Relaxed structures: Ge0.875Sn0.125/Si0.5625Ge0.34375Sn0.09375 on Ge(001)

Each layer is strained to the substrate's lattice, and an alloy is one quasirandom cell.

A superlattice of the two layers (Ge61Si26Sn9), relaxed in r2SCAN:
96
Lattice="7.9903 0 0 0 7.9903 0 0 0 34.2765" pbc="T T T"
Ge 4.022 4.014 0.704
Ge 7.96 4.038 0.666
Ge 7.986 7.93 0.746
Ge 4 7.963 0.724
Ge 1.979 4.021 2.063
Ge 1.994 7.96 2.147
Ge 6.009 4.014 2.158
Ge 5.997 7.961 2.17
Ge 1.916 2.029 3.451
Ge 6.077 1.994 3.547
Ge 2.013 5.954 3.576
Ge 5.979 5.985 3.636
Ge 0.05 2.018 5.001
Sn 3.949 2.016 5.018
Ge 0.027 5.97 5.008
Ge 3.97 5.958 5.073
Ge 0.105 7.982 6.388
Ge 0.027 4.004 6.48
Ge 3.87 7.913 6.513
Ge 3.978 4.052 6.603
Sn 6.021 0.054 7.915
Ge 6.031 3.968 7.925
Ge 1.968 4.027 8.008
Ge 1.949 7.954 8.001
Ge 1.919 1.999 9.386
Ge 6.086 2.102 9.459
Ge 1.977 5.988 9.507
Sn 5.988 5.918 9.597
Ge 0.029 2.036 10.941
Sn 3.981 2.019 10.962
Ge 0.104 5.97 11.042
Ge 3.873 5.982 11.078
Ge 0.022 0.012 12.364
Ge 0.054 4 12.459
Ge 3.975 7.936 12.528
Ge 3.944 4.059 12.563
Ge 6.058 7.968 13.845
Ge 1.933 0.005 13.886
Ge 6.024 4.036 13.878
Ge 1.966 4.013 13.988
Ge 6.1 1.995 15.237
Ge 1.891 1.973 15.315
Ge 6.039 6.017 15.343
Ge 1.958 6.042 15.384
Sn 4.017 1.894 16.748
Ge 4.013 6.111 16.741
Ge 7.971 1.997 16.82
Ge 7.979 6.001 16.85
Si 7.952 0.004 18.208
Si 0.013 3.996 18.214
Sn 3.982 4.087 18.334
Si 4.039 7.902 18.318
Ge 1.956 7.963 19.587
Si 6.04 7.987 19.623
Si 1.832 4.015 19.696
Ge 6.159 3.985 19.732
Si 6.052 1.942 21.008
Ge 1.931 1.997 21.005
Ge 1.902 5.987 21.078
Ge 6.076 6.043 21.082
Ge 4.023 1.986 22.28
Si 3.991 5.995 22.294
Ge 7.957 1.941 22.513
Si 7.983 6.038 22.567
Sn 4.03 4.014 23.874
Ge 7.958 4.014 23.909
Si 0 7.965 23.928
Sn 3.992 7.962 23.899
Si 1.861 7.981 25.35
Ge 1.915 4.002 25.394
Si 6.084 4.006 25.401
Si 6.129 7.977 25.351
Si 1.942 1.945 26.68
Si 6.057 1.977 26.659
Si 1.945 6.044 26.73
Si 6.054 6.013 26.709
Ge 4.003 1.871 27.934
Si 4.007 6.113 27.948
Ge 0.001 1.991 28.124
Si 7.986 5.997 28.126
Sn 3.973 4.01 29.403
Si 4.031 7.964 29.402
Si 0.02 4.021 29.475
Si 7.961 7.961 29.468
Si 5.984 0.008 30.793
Ge 2.012 7.97 30.772
Si 1.894 4.005 30.884
Ge 6.091 3.975 30.897
Si 6.008 1.942 32.187
Ge 1.978 1.994 32.197
Ge 1.99 5.987 32.249
Ge 5.993 6.041 32.233
Ge 4.028 1.988 33.571
Ge 7.954 1.952 33.609
Si 4.003 5.993 33.607
Si 7.977 6.021 33.592
